Relaxed structures: P-3m1 SrZn2As2(0001) on P63/m Sr3GaN3(0001)

3 cells of SrZn2As2(0001) on 1 of Sr3GaN3(0001), with [1-100] along [11-20]; the film is strained by +3.7% and +3.7% in the plane and −2.2% along its normal. The learned potential PET-MAD placed the film on the substrate, for up to three pairs of terminations. DFT then relaxed up to 6 Å on each side of the interface, with the rest of the substrate held and the rest of the film rigid, and the same atoms of each slab alone.

The interface (24 As, 9 Ga, 27 N, 39 Sr and 24 Zn atoms), relaxed in r2SCAN+rVV10:
123
Lattice="7.5487 0 0 -3.7743 6.5373 0 0 0 64" pbc="T T F"
Ga 3.77 2.177 7.06
N 2.725 0.563 7.224
N 5.687 2.08 7.227
Sr 0.81 2.263 7.21
N 2.894 3.886 7.227
Sr -2.224 4.703 7.212
Sr 1.408 6.108 7.208
N 0.778 2.618 9.835
Ga -0.002 4.359 9.824
N -1.901 4.553 9.834
N 1.117 5.906 9.835
Sr 2.437 0.483 9.859
Sr 5.912 1.869 9.86
Sr 2.974 4.186 9.86
N 2.675 0.616 12.552
N 5.677 2.008 12.552
Ga 3.774 2.179 12.552
Sr 0.797 2.339 12.552
N 2.971 3.913 12.552
Sr -2.147 4.678 12.552
Sr 1.35 6.058 12.552
Sr 2.424 0.479 15.252
Sr 5.922 1.86 15.252
N 0.804 2.625 15.252
Sr 2.977 4.199 15.252
Ga 0 4.358 15.252
N -1.903 4.529 15.252
N 1.099 5.921 15.252
N 2.675 0.616 17.953
N 5.677 2.008 17.953
Ga 3.774 2.179 17.953
Sr 0.797 2.339 17.953
N 2.971 3.913 17.953
Sr -2.147 4.678 17.953
Sr 1.35 6.058 17.953
Sr 2.424 0.479 20.653
Sr 5.922 1.86 20.653
N 0.804 2.625 20.653
Sr 2.977 4.199 20.653
Ga 0 4.358 20.653
N -1.903 4.529 20.653
N 1.099 5.921 20.653
N 2.675 0.616 23.354
N 5.677 2.008 23.354
Ga 3.774 2.179 23.354
Sr 0.797 2.339 23.354
N 2.971 3.913 23.354
Sr -2.147 4.678 23.354
Sr 1.35 6.058 23.354
Sr 2.449 0.48 26.042
Sr 5.909 1.881 26.042
Sr 2.965 4.178 26.042
N 0.786 2.62 26.053
Ga 0 4.359 26.059
N -1.899 4.548 26.053
N 1.113 5.909 26.053
N 2.736 0.57 28.662
N 5.687 2.086 28.662
Sr 0.777 2.278 28.699
N 2.899 3.884 28.662
Sr -2.191 4.727 28.699
Sr 1.414 6.072 28.699
Ga 3.774 2.18 28.891
Zn 2.568 0.234 30.679
Zn 6.063 2.11 30.679
Zn 2.692 4.199 30.679
As 0 0.001 31.242
As 0 4.359 31.181
As 3.774 2.18 31.726
Sr 1.179 2.185 33.333
Sr -2.473 4.425 33.333
Sr 1.293 6.468 33.333
As 2.523 0.013 35.259
As 6.276 2.179 35.259
As 2.524 4.347 35.259
Zn 0 0.001 35.94
Zn 3.774 2.18 35.94
Zn 0 4.359 35.94
Zn 2.516 0.006 37.817
Zn -1.258 2.185 37.817
Zn 2.516 4.364 37.817
As 0 0.005 38.496
As 3.775 2.184 38.496
As 0 4.363 38.496
Sr 5.033 0.004 40.421
Sr 1.258 2.183 40.421
Sr -2.516 4.362 40.421
As 2.518 0.002 42.349
As -1.257 2.181 42.349
As 2.518 4.36 42.349
Zn 0 0.001 43.027
Zn 3.774 2.18 43.027
Zn 0 4.359 43.027
Zn 2.516 0.006 44.903
Zn -1.258 2.185 44.903
Zn 2.516 4.364 44.903
As 0 0.005 45.582
As 3.775 2.184 45.582
As 0 4.363 45.582
Sr 5.033 0.004 47.507
Sr 1.258 2.183 47.507
Sr -2.516 4.362 47.507
As 2.518 0.002 49.435
As -1.257 2.181 49.435
As 2.518 4.36 49.435
Zn 0 0.001 50.113
Zn 3.774 2.18 50.113
Zn 0 4.359 50.113
Zn 2.516 0.006 51.989
Zn -1.258 2.185 51.989
Zn 2.516 4.364 51.989
As 0 0.005 52.669
As 3.775 2.184 52.669
As 0 4.363 52.669
Sr 5.036 0.002 54.595
Sr 1.262 2.182 54.595
Sr -2.513 4.361 54.595
As 2.513 0 56.647
As 6.287 2.179 56.647
As 2.513 4.358 56.647
Zn 7.546 0.001 56.962
Zn 3.772 2.18 56.962
Zn -0.002 4.359 56.962

The strained slab of P-3m1 SrZn2As2(0001) alone (24 As, 12 Sr and 24 Zn atoms), relaxed in r2SCAN+rVV10:
60
Lattice="7.5487 0 0 -3.7743 6.5373 0 0 0 40.32" pbc="T T F"
Zn 2.513 0.004 7.164
Zn -1.26 2.184 7.162
Zn 2.512 4.365 7.163
As 7.544 0.004 7.482
As 3.77 2.184 7.481
As -0.005 4.361 7.483
Sr 5.03 0.006 9.534
Sr 1.259 2.186 9.533
Sr -2.519 4.363 9.533
As 2.518 0.003 11.46
As -1.256 2.182 11.46
As 2.518 4.36 11.46
Zn 0.004 0.002 12.136
Zn 3.778 2.181 12.136
Zn 0.004 4.36 12.136
Zn 2.52 0.007 14.012
Zn -1.254 2.186 14.012
Zn 2.52 4.365 14.012
As 0.004 0.006 14.691
As 3.779 2.185 14.691
As 0.004 4.364 14.691
Sr 5.037 0.005 16.616
Sr 1.262 2.184 16.616
Sr -2.512 4.363 16.616
As 2.522 0.003 18.544
As -1.252 2.182 18.544
As 2.522 4.361 18.544
Zn 0.004 0.002 19.222
Zn 3.778 2.181 19.222
Zn 0.004 4.36 19.222
Zn 2.52 0.007 21.098
Zn -1.254 2.186 21.098
Zn 2.52 4.365 21.098
As 0.004 0.006 21.777
As 3.779 2.185 21.777
As 0.004 4.364 21.777
Sr 5.037 0.005 23.703
Sr 1.262 2.184 23.703
Sr -2.512 4.363 23.703
As 2.522 0.003 25.63
As -1.252 2.182 25.63
As 2.522 4.361 25.63
Zn 0.004 0.002 26.308
Zn 3.778 2.181 26.308
Zn 0.004 4.36 26.308
Zn 2.52 0.007 28.184
Zn -1.254 2.186 28.184
Zn 2.52 4.365 28.184
As 0.004 0.006 28.864
As 3.779 2.185 28.864
As 0.004 4.364 28.864
Sr 5.04 0.003 30.79
Sr 1.266 2.183 30.79
Sr -2.509 4.362 30.79
As 2.517 0.001 32.842
As -1.258 2.18 32.842
As 2.517 4.359 32.842
Zn 0.002 0.002 33.158
Zn 3.776 2.181 33.158
Zn 0.002 4.361 33.158
